Relaxed structures from a DFT study of OH adsorbed on bare InP(110)

They can include metastable forms and reference structures, such as a clean host or a free molecule. Learned potentials proposed many of the starting structures, and made any amorphous part.

A slab (HIn30OP30, net moment 1 μB), relaxed in r2SCAN+rVV10 with the first 24 atoms held:
62
Lattice="12.4857 0 0 0 11.7716 0 0 0 26" pbc="T T F"
P 2.082 1.655 5
P 6.243 1.657 5.001
P 10.404 1.655 5
P 2.081 7.543 5.002
P 6.243 7.545 5.001
P 10.405 7.543 5.002
In 0 0.414 5.651
In 4.163 0.413 5.651
In 8.323 0.413 5.651
In 0 6.3 5.651
In 4.162 6.301 5.651
In 8.323 6.301 5.651
In 2.083 2.927 7.23
In 6.243 2.928 7.231
In 10.403 2.927 7.23
In 2.08 8.813 7.234
In 6.243 8.815 7.232
In 10.406 8.813 7.234
P 0 4.403 7.308
P 4.162 4.407 7.311
P 8.323 4.407 7.311
P 0 10.293 7.313
P 4.161 10.292 7.313
P 8.325 10.292 7.313
P 6.24 1.468 9.349
In 0.005 0.004 9.402
In 8.345 0.008 9.381
P 2.08 1.506 9.388
P 10.413 1.513 9.398
In 0.004 5.882 9.394
In 4.151 5.902 9.391
In 8.326 5.905 9.39
P 2.072 7.399 9.393
P 6.239 7.397 9.396
P 10.415 7.391 9.386
In 4.14 11.763 9.418
In 6.223 2.967 11.399
P 8.326 10.263 11.44
In 10.415 2.948 11.546
P 0.031 4.389 11.469
P 4.141 4.409 11.477
P 8.323 4.411 11.473
In 2.114 8.832 11.543
In 10.43 8.807 11.54
P 0.011 10.309 11.499
P 4.162 10.35 11.52
In 2.107 2.855 11.58
In 6.196 8.825 11.551
In 8.471 0.355 13.097
In 0.012 6.294 13.114
In 4.165 6.308 13.139
In 8.318 6.316 13.124
In 0.007 0.438 13.169
P 6.168 1.397 13.45
In 3.925 11.726 13.707
P 2.042 1.696 13.841
P 10.416 1.699 13.812
P 2.082 7.549 13.775
P 10.414 7.536 13.771
P 6.243 7.555 13.785
O 6.282 2.554 14.649
H 6.154 2.168 15.522

A slab (HIn30OP30, net moment 1 μB), relaxed in r2SCAN+rVV10 with the first 24 atoms held:
62
Lattice="12.4857 0 0 0 11.7716 0 0 0 26" pbc="T T F"
P 2.082 1.655 5
P 6.243 1.657 5.001
P 10.404 1.655 5
P 2.081 7.543 5.002
P 6.243 7.545 5.001
P 10.405 7.543 5.002
In 0 0.414 5.651
In 4.163 0.413 5.651
In 8.323 0.413 5.651
In 0 6.3 5.651
In 4.162 6.301 5.651
In 8.323 6.301 5.651
In 2.083 2.927 7.23
In 6.243 2.928 7.231
In 10.403 2.927 7.23
In 2.08 8.813 7.234
In 6.243 8.815 7.232
In 10.406 8.813 7.234
P 0 4.403 7.308
P 4.162 4.407 7.311
P 8.323 4.407 7.311
P 0 10.293 7.313
P 4.161 10.292 7.313
P 8.325 10.292 7.313
P 6.246 1.468 9.349
In 4.141 0.008 9.381
In 12.481 0.004 9.402
P 2.074 1.512 9.398
P 10.406 1.506 9.388
In 4.16 5.905 9.39
In 8.335 5.902 9.391
In 12.482 5.882 9.394
P 2.071 7.391 9.386
P 6.247 7.397 9.396
P 10.415 7.399 9.393
In 8.347 11.763 9.418
In 6.264 2.967 11.399
P 4.161 10.263 11.44
In 2.072 2.948 11.546
P 4.165 4.411 11.473
P 8.346 4.409 11.477
P 12.456 4.389 11.469
In 2.058 8.807 11.54
In 10.373 8.831 11.543
P 8.325 10.35 11.519
P 12.476 10.309 11.499
In 10.38 2.855 11.58
In 6.291 8.825 11.552
In 4.017 0.356 13.098
In 4.169 6.316 13.124
In 8.322 6.308 13.139
In 12.475 6.294 13.114
In 12.48 0.438 13.169
P 6.321 1.397 13.451
In 8.564 11.725 13.706
P 2.072 1.698 13.813
P 10.446 1.696 13.841
P 2.074 7.536 13.771
P 10.406 7.549 13.775
P 6.244 7.554 13.785
O 6.207 2.554 14.649
H 6.34 2.168 15.522

A slab (HIn30OP30, net moment 1 μB), relaxed in r2SCAN+rVV10 with the first 24 atoms held:
62
Lattice="12.4857 0 0 0 11.7716 0 0 0 26" pbc="T T F"
P 2.082 1.655 5
P 6.243 1.657 5.001
P 10.404 1.655 5
P 2.081 7.543 5.002
P 6.243 7.545 5.001
P 10.405 7.543 5.002
In 0 0.414 5.651
In 4.163 0.413 5.651
In 8.323 0.413 5.651
In 0 6.3 5.651
In 4.162 6.301 5.651
In 8.323 6.301 5.651
In 2.083 2.927 7.23
In 6.243 2.928 7.231
In 10.403 2.927 7.23
In 2.08 8.813 7.234
In 6.243 8.815 7.232
In 10.406 8.813 7.234
P 0 4.403 7.308
P 4.162 4.407 7.311
P 8.323 4.407 7.311
P 0 10.293 7.313
P 4.161 10.292 7.313
P 8.325 10.292 7.313
In 4.157 0.004 9.406
In 8.343 0.002 9.393
In 12.475 0.004 9.406
P 2.079 1.496 9.363
P 6.248 1.479 9.371
P 10.406 1.512 9.404
In 4.197 5.92 9.37
In 8.326 5.854 9.432
In 12.453 5.906 9.367
P 2.08 7.367 9.366
P 6.269 7.415 9.408
P 10.384 7.399 9.393
In 2.084 2.993 11.437
P 4.197 4.42 11.426
P 12.452 4.411 11.421
In 6.222 2.88 11.52
P 8.341 4.326 11.526
In 2.059 8.803 11.493
In 10.457 8.826 11.548
P 0.025 10.342 11.494
P 4.138 10.312 11.495
P 8.344 10.267 11.46
In 10.45 2.834 11.63
In 6.231 8.83 11.582
In 4.178 6.289 13.105
In 8.334 6.29 13.117
In 12.475 6.269 13.105
In 8.496 0.314 13.193
In 3.558 0.159 13.381
In 0.261 0.282 13.412
P 6.115 1.176 13.471
P 2.079 7.503 13.723
P 2.032 2.073 13.75
P 6.251 7.525 13.79
P 10.414 7.533 13.77
P 10.523 1.557 13.88
H 1.895 9.887 14.44
O 1.915 10.858 14.375

A slab (HIn30OP30, net moment 1 μB), relaxed in r2SCAN+rVV10 with the first 24 atoms held:
62
Lattice="12.4857 0 0 0 11.7716 0 0 0 26" pbc="T T F"
P 2.082 1.655 5
P 6.243 1.657 5.001
P 10.404 1.655 5
P 2.081 7.543 5.002
P 6.243 7.545 5.001
P 10.405 7.543 5.002
In 0 0.414 5.651
In 4.163 0.413 5.651
In 8.323 0.413 5.651
In 0 6.3 5.651
In 4.162 6.301 5.651
In 8.323 6.301 5.651
In 2.083 2.927 7.23
In 6.243 2.928 7.231
In 10.403 2.927 7.23
In 2.08 8.813 7.234
In 6.243 8.815 7.232
In 10.406 8.813 7.234
P 0 4.403 7.308
P 4.162 4.407 7.311
P 8.323 4.407 7.311
P 0 10.293 7.313
P 4.161 10.292 7.313
P 8.325 10.292 7.313
In 0.004 0.004 9.402
In 4.144 0.005 9.405
In 8.335 0.008 9.385
P 2.078 1.508 9.385
P 6.24 1.484 9.357
P 10.407 1.508 9.394
In 0.007 5.877 9.395
In 4.153 5.899 9.392
In 8.323 5.899 9.394
P 2.073 7.396 9.392
P 6.24 7.396 9.393
P 10.415 7.382 9.384
P 8.334 10.251 11.437
In 10.409 2.938 11.543
In 6.223 2.958 11.452
P 0.023 4.38 11.466
P 4.143 4.409 11.477
P 8.318 4.409 11.481
In 6.2 8.824 11.549
In 10.435 8.796 11.538
P 0.01 10.306 11.496
P 4.158 10.336 11.48
In 2.103 2.863 11.577
In 2.103 8.819 11.551
In 8.471 0.343 13.105
In 0.008 6.282 13.116
In 4.138 6.311 13.137
In 8.317 6.324 13.128
In 0.012 0.423 13.18
P 6.174 1.309 13.396
In 3.881 11.763 13.61
P 2.047 1.697 13.834
P 10.417 1.688 13.807
P 6.227 7.549 13.778
P 10.414 7.535 13.77
P 2.063 7.551 13.785
H 4.595 9.791 15.034
O 4.003 10.535 15.193
